Relaxed surfaces of PbP2O7 (P21)

Miller indices refer to the conventional cell with roughly a = 5.0 Å, b = 8.4 Å, c = 7.2 Å, beta = 109.0°. A slab's termination, or an adsorbate's site, needn't be the most stable one. Unless it was free, the lattice is the bulk crystal's, which may come from another functional.

A (001) slab (28 O, 8 P and 4 Pb atoms), relaxed in r2SCAN+rVV10:
40
Lattice="4.9449 0 0 0 8.2604 0 0 0 29.3356" pbc="T T F"
O 2.177 4.658 7.197
P 2.025 3.881 8.417
O 2.763 2.514 8.531
O 0.515 3.617 8.744
O 2.594 4.773 9.671
Pb 4.397 2.188 9.846
O 3.407 0.421 10.586
O 1.253 1.701 10.885
P 2.915 4.656 11.203
O 1.296 7.436 11.173
P 2.053 0.481 11.308
O 3.697 3.368 11.463
O 3.731 5.903 11.525
O 1.602 4.579 11.988
Pb 0.489 6.194 12.777
O 2.337 0.756 12.856
O 4.418 7.837 13.68
O 2.136 6.783 14.041
P 2.943 8.077 14.003
O 4.532 4.761 14.072
O 2.867 0.631 15.264
O 0.317 2.653 15.294
P 4.456 3.947 15.332
O 2.98 3.707 15.656
O 0.116 4.886 16.48
Pb 1.964 2.063 16.559
O 0.852 0.449 17.348
O 3.667 1.773 17.811
O 3.701 7.498 17.873
P 0.4 4.611 18.028
P 4.483 0.526 18.132
O 1.157 3.306 18.162
O 1.2 5.831 18.451
O 3.991 4.551 18.75
Pb 3.002 6.319 19.49
O 4.804 0.643 19.664
O 1.938 7.747 20.592
O 4.635 6.645 20.805
P 0.429 8.011 20.919
O 0.276 0.527 22.139

A (001) slab (28 O, 8 P and 4 Pb atoms), relaxed in r2SCAN+rVV10:
40
Lattice="4.9449 0 0 0 8.2604 0 0 0 26.7402" pbc="T T F"
O 1.832 4.317 5.898
O 3.701 2.918 6.906
P 2.313 3.649 7.091
O 1.488 2.576 7.837
O 2.644 4.77 8.258
Pb 4.534 2.042 8.614
O 3.106 0.473 9.134
P 2.917 4.601 9.799
O 1.309 7.224 9.943
P 1.964 0.321 10.13
O 0.896 1.419 10.148
O 3.711 3.322 10.06
O 3.711 5.831 10.225
O 1.575 4.439 10.518
Pb 0.49 5.953 11.499
O 2.548 0.465 11.605
O 4.495 7.499 12.615
O 4.601 4.398 12.678
O 2.197 6.458 12.725
P 2.994 7.752 12.791
P 4.404 3.622 13.949
O 0.257 2.328 14.015
O 2.797 0.267 14.062
O 2.903 3.369 14.125
O 4.85 4.595 15.136
Pb 1.963 1.823 15.241
O 0.879 0.309 16.222
O 3.687 1.7 16.515
P 0.49 4.451 16.611
O 1.557 5.549 16.592
O 3.687 7.452 16.68
O 1.145 3.094 16.797
P 4.482 0.471 16.941
O 4.292 4.603 17.606
Pb 2.864 6.172 18.126
O 4.755 0.64 18.482
O 0.965 6.707 18.903
P 0.14 7.779 19.649
O 3.697 7.048 19.834
O 0.622 0.186 20.842

A (12-1) slab (56 O, 16 P and 8 Pb atoms), relaxed in r2SCAN+rVV10 with the first 34 atoms held:
80
Lattice="7.1905 0 0 3.8161 12.4361 0 0 0 27.7636" pbc="T T F"
O 6.677 4.915 11.392
P 4.612 10.717 11.662
O 6.98 2.429 11.854
O 3.373 5.54 12.091
P 7.434 11.229 12.245
O 4.216 12.076 12.212
O 4.816 3.463 12.304
P 6.394 3.746 12.33
Pb 1.592 1.42 12.396
Pb 3.911 7.581 12.446
O 3.349 0.218 12.721
O 2.378 3.372 12.685
O 4.33 9.648 12.712
P 3.573 4.265 12.908
O 5.714 6.925 13.385
O 7.633 10.268 13.415
O 6.791 4.133 13.745
O 3.842 4.57 14.379
O 3.125 7.638 14.419
O 1.174 1.441 14.48
O 7.877 7.25 14.465
P 6.299 7.242 14.749
O 5.292 11.39 14.942
O 5.06 2.065 15.178
P 9.121 7.754 15.332
O 5.903 8.601 15.299
P 0.891 0.272 15.418
O 10.32 12.425 15.392
Pb 5.598 4.107 15.534
Pb 7.095 10.381 15.484
O 6.017 6.173 15.8
O 8.852 9.179 15.808
O 7.881 12.333 15.772
P 5.26 0.79 15.995
O 6.616 1.251 6.721
P 7.071 1.841 7.999
O 1.485 1.997 8.016
O 6.545 3.295 8.172
O 5.3 8.304 8.299
O 5.457 5.829 8.817
O 3.844 2.395 8.891
O 9.055 8.991 8.876
O 6.699 0.961 9.204
O 3.321 6.914 9.16
P 4.908 7.216 9.232
P 2.412 2.431 9.251
O 8.055 6.818 9.335
Pb 9.45 11.237 9.271
Pb 7.274 4.873 9.375
O 1.952 3.866 9.656
P 9.247 7.726 9.676
O 2.064 1.383 10.334
O 4.028 10.409 10.306
O 5.21 7.547 10.701
O 9.386 7.962 11.185
O 8.625 11.139 11.331
O 6.192 10.726 11.389
O 2.124 6.774 16.489
O 7.222 3.358 16.724
O 1.318 0.687 16.831
O 4.46 4.589 17.27
O 5.5 1.061 17.485
O 3.574 10.753 17.459
O 6.777 10.434 17.596
O 2.251 3.637 17.728
P 7.892 3.625 18.068
O 7.08 7.976 18.205
P 3.577 4.233 18.448
Pb 7.23 0.366 18.492
Pb 8.835 6.912 18.544
O 7.548 4.958 18.706
P 6.618 9.399 18.732
P 3.692 9.941 18.743
O 5.018 9.087 18.796
O 7.637 2.424 19.048
O 9.787 8.945 19.046
O 3.131 5.571 19.194
O 4.098 3.331 19.486
O 3.814 11.138 19.833
O 7.121 9.823 20.036

A (12-1) slab (56 O, 16 P and 8 Pb atoms), relaxed in r2SCAN+rVV10 with the first 34 atoms held:
80
Lattice="7.1905 0 0 3.8161 12.4361 0 0 0 27.7636" pbc="T T F"
O 6.677 4.915 11.392
P 4.612 10.717 11.662
O 6.98 2.429 11.854
O 3.373 5.54 12.091
P 7.434 11.229 12.245
O 4.216 12.076 12.212
O 4.816 3.463 12.304
P 6.394 3.746 12.33
Pb 1.592 1.42 12.396
Pb 3.911 7.581 12.446
O 3.349 0.218 12.721
O 2.378 3.372 12.685
O 4.33 9.648 12.712
P 3.573 4.265 12.908
O 5.714 6.925 13.385
O 7.633 10.268 13.415
O 6.791 4.133 13.745
O 3.842 4.57 14.379
O 3.125 7.638 14.419
O 1.174 1.441 14.48
O 7.877 7.25 14.465
P 6.299 7.242 14.749
O 5.292 11.39 14.942
O 5.06 2.065 15.178
P 9.121 7.754 15.332
O 5.903 8.601 15.299
P 0.891 0.272 15.418
O 10.32 12.425 15.392
Pb 5.598 4.107 15.534
Pb 7.095 10.381 15.484
O 6.017 6.173 15.8
O 8.852 9.179 15.808
O 7.881 12.333 15.772
P 5.26 0.79 15.995
O 6.632 1.253 6.713
P 7.052 1.854 7.998
O 1.468 1.991 8.048
O 6.543 3.319 8.133
O 5.284 8.308 8.299
O 3.831 2.451 8.838
O 5.438 5.832 8.816
O 9.036 8.994 8.891
O 6.643 1.004 9.207
O 3.306 6.92 9.165
P 4.892 7.219 9.233
P 2.412 2.447 9.258
O 8.041 6.817 9.35
Pb 9.444 11.243 9.267
Pb 7.257 4.875 9.369
O 1.926 3.865 9.686
P 9.231 7.728 9.687
O 4.027 10.412 10.306
O 2.148 1.393 10.355
O 5.203 7.55 10.699
O 9.379 7.96 11.196
O 8.623 11.139 11.332
O 6.191 10.725 11.391
O 2.123 6.774 16.49
O 7.224 3.361 16.725
O 1.318 0.686 16.833
O 4.466 4.584 17.277
O 5.499 1.062 17.486
O 3.568 10.752 17.461
O 6.777 10.431 17.598
O 2.253 3.638 17.734
P 7.892 3.626 18.07
O 7.075 7.972 18.213
Pb 7.228 0.366 18.491
P 3.577 4.234 18.453
Pb 8.834 6.912 18.544
O 7.549 4.96 18.71
P 6.613 9.397 18.733
P 3.687 9.941 18.744
O 5.014 9.086 18.794
O 7.636 2.425 19.049
O 9.783 8.943 19.05
O 3.133 5.576 19.192
O 4.098 3.333 19.492
O 3.81 11.137 19.834
O 7.115 9.823 20.037

A (001) slab (42 O, 12 P and 6 Pb atoms), relaxed in r2SCAN+rVV10 with the first 28 atoms held:
60
Lattice="4.9449 0 0 0 8.2604 0 0 0 36.0946" pbc="T T F"
O 4.424 7.787 13.744
O 4.529 4.653 13.969
O 2.154 6.721 14.069
P 2.95 8.023 14.066
O 0.299 2.591 15.267
P 4.448 3.893 15.269
O 2.869 0.523 15.367
O 2.975 3.657 15.592
O 0.115 4.877 16.371
Pb 1.946 2.036 16.538
O 0.802 0.464 17.398
O 3.608 1.77 17.852
P 0.47 4.67 17.92
O 3.69 7.486 18.024
O 1.217 3.355 18.071
P 4.437 0.539 18.174
O 1.298 5.9 18.242
O 4.104 4.594 18.697
Pb 2.961 6.166 19.557
O 4.792 0.747 19.724
O 1.932 7.787 20.503
O 2.037 4.653 20.728
O 4.607 6.721 20.828
P 0.458 8.023 20.825
O 2.753 2.591 22.026
P 1.957 3.893 22.028
O 0.378 0.523 22.126
O 0.483 3.657 22.351
O 2.23 4.561 7.174
P 2.072 3.822 8.417
O 2.802 2.455 8.576
O 0.561 3.569 8.746
O 2.64 4.751 9.645
Pb 4.445 2.17 9.889
O 3.445 0.431 10.686
O 1.288 1.717 10.973
P 2.944 4.659 11.184
O 1.319 7.453 11.227
P 2.083 0.491 11.388
O 3.725 3.375 11.467
O 3.758 5.909 11.499
O 1.622 4.586 11.949
Pb 0.499 6.169 12.787
O 2.347 0.738 12.949
O 2.56 4.868 23.146
Pb 4.407 2.038 23.308
O 3.285 0.456 24.146
O 1.148 1.779 24.596
O 1.182 7.505 24.627
P 2.824 4.621 24.707
P 1.963 0.529 24.911
O 3.588 3.323 24.867
O 3.619 5.847 25.122
O 1.462 4.561 25.409
Pb 0.462 6.3 26.206
O 2.267 0.621 26.449
O 4.346 7.7 27.349
O 2.104 6.585 27.519
P 2.834 7.953 27.678
O 2.677 0.431 28.92
